Relaxed structures: P-3m1 La2O3(0001) on P-3m1 CaMg2N2(0001)

3 cells of La2O3(0001) on 4 of CaMg2N2(0001), with [01-10] along [11-20]; the film is strained by +3.7% and +3.7% in the plane and −4.9% along its normal. The learned potential PET-MAD placed the film on the substrate, for up to three pairs of terminations. DFT then relaxed up to 6 Å on each side of the interface, with the rest of the substrate held and the rest of the film rigid, and the same atoms of each slab alone.

The interface (12 Ca, 18 La, 24 Mg, 24 N and 27 O atoms), relaxed in r2SCAN+rVV10:
105
Lattice="7.0463 0 0 -3.5231 6.1023 0 0 0 48" pbc="T T F"
Mg 1.762 1.019 6.822
Mg 5.285 1.019 6.822
Mg 0 4.07 6.822
Mg 3.523 4.07 6.822
N 0.001 2.035 7.413
N 3.524 2.035 7.413
N -1.761 5.086 7.413
N 1.762 5.086 7.413
Ca 0.007 0.004 9.015
Ca 3.53 0.004 9.015
Ca -1.755 3.055 9.015
Ca 1.768 3.055 9.015
N 1.763 1.017 10.641
N 5.286 1.017 10.641
N 0.001 4.068 10.641
N 3.524 4.068 10.641
Mg 0.001 2.034 11.186
Mg 3.524 2.034 11.186
Mg -1.761 5.085 11.186
Mg 1.762 5.085 11.186
Mg 1.762 1.017 12.875
Mg 5.285 1.017 12.875
Mg 0 4.068 12.875
Mg 3.523 4.068 12.875
N 0 2.034 13.433
N 3.523 2.034 13.433
N -1.762 5.085 13.433
N 1.762 5.085 13.433
Ca 0 0 15.05
Ca 3.523 0 15.05
Ca -1.762 3.051 15.05
Ca 1.762 3.051 15.05
N 1.762 1.017 16.667
N 5.285 1.017 16.667
N 0 4.068 16.667
N 3.523 4.068 16.667
Mg 0 2.034 17.225
Mg 3.523 2.034 17.225
Mg -1.762 5.085 17.225
Mg 1.762 5.085 17.225
Mg 1.761 1.017 18.882
Mg 5.279 1.021 18.934
Mg -0.001 4.062 18.934
Mg 3.529 4.071 18.934
N 0.016 2.021 19.472
N 3.504 2.026 19.472
N -1.759 5.106 19.472
N 1.761 5.085 19.5
Ca 0.007 0.036 21.075
Ca 1.788 3.028 21.074
Ca 5.283 3.05 21.13
Ca -0.034 6.089 21.075
N 5.374 1.022 22.571
N 3.481 3.985 22.568
N -0.049 4.144 22.571
Mg 1.762 5.085 23.005
N 1.758 1.014 23.293
Mg 3.689 1.937 23.448
Mg -0.005 2.227 23.447
Mg -1.929 4.982 23.447
O 4.058 1.345 25.492
O 0.314 2.844 25.492
O -2.627 4.949 25.489
La 1.754 1.011 25.743
La 1.747 5.074 26.125
La 5.278 3.045 26.422
O 6.226 0.642 27.564
O 2.72 3.425 27.561
O -0.164 5.066 27.561
La 4.104 0.903 28.999
La 0.667 3.099 29
La 4.004 5.129 28.998
O 5.275 3.044 29.407
O 1.752 1.01 29.581
O 1.75 5.077 29.754
O 4.099 1.009 31.408
O 0.576 3.043 31.408
O 4.099 5.077 31.408
La 1.752 1.009 32.007
La 5.275 3.043 32.007
La 1.752 5.077 32.007
O 6.447 1.007 33.413
O 2.924 3.041 33.413
O -0.599 5.075 33.413
La 4.102 1.009 34.818
La 0.579 3.043 34.818
La 4.102 5.077 34.818
O 1.753 1.008 35.419
O 5.276 3.043 35.419
O 1.753 5.077 35.419
O 4.102 1.011 37.179
O 0.579 3.045 37.179
O 4.102 5.079 37.179
La 1.75 1.007 37.792
La 5.273 3.041 37.792
La 1.75 5.075 37.792
O 6.45 1.016 39.176
O 2.927 3.05 39.176
O -0.596 5.084 39.176
La 4.105 1.006 40.632
La 0.582 3.04 40.632
La 4.105 5.074 40.632
O 1.755 1.008 41.167
O 5.278 3.042 41.167
O 1.755 5.076 41.167

The strained slab of P-3m1 La2O3(0001) alone (18 La and 27 O atoms), relaxed in r2SCAN+rVV10:
45
Lattice="7.0463 0 0 -3.5231 6.1023 0 0 0 30.24" pbc="T T F"
O 4.096 5.075 7.348
O 4.096 1.007 7.382
La 1.793 0.911 8.03
O 0.572 3.041 7.952
La 5.165 3.048 8.03
La 1.806 5.162 8.03
O 6.318 0.751 9.462
O 3.205 3.059 9.462
O -0.76 5.311 9.462
La 0.573 3.041 10.843
La 4.096 1.006 10.882
La 4.095 5.075 10.884
O 1.718 1.07 11.469
O -1.707 3.034 11.469
O 1.706 5.018 11.469
O 4.095 1.006 13.263
O 0.572 3.04 13.263
O 4.095 5.074 13.263
La 1.748 1.006 13.862
La 5.271 3.041 13.862
La 1.748 5.075 13.862
O 6.443 1.004 15.268
O 2.92 3.038 15.268
O -0.603 5.073 15.268
La 4.098 1.006 16.673
La 0.575 3.04 16.673
La 4.098 5.074 16.673
O 1.749 1.006 17.274
O 5.272 3.04 17.274
O 1.749 5.074 17.274
O 4.098 1.008 19.034
O 0.575 3.042 19.034
O 4.098 5.076 19.034
La 1.746 1.004 19.647
La 5.269 3.038 19.647
La 1.746 5.073 19.647
O 6.446 1.013 21.032
O 2.923 3.047 21.032
O -0.6 5.081 21.032
La 4.101 1.003 22.487
La 0.577 3.037 22.487
La 4.101 5.071 22.487
O 1.751 1.005 23.022
O 5.274 3.039 23.022
O 1.751 5.073 23.022
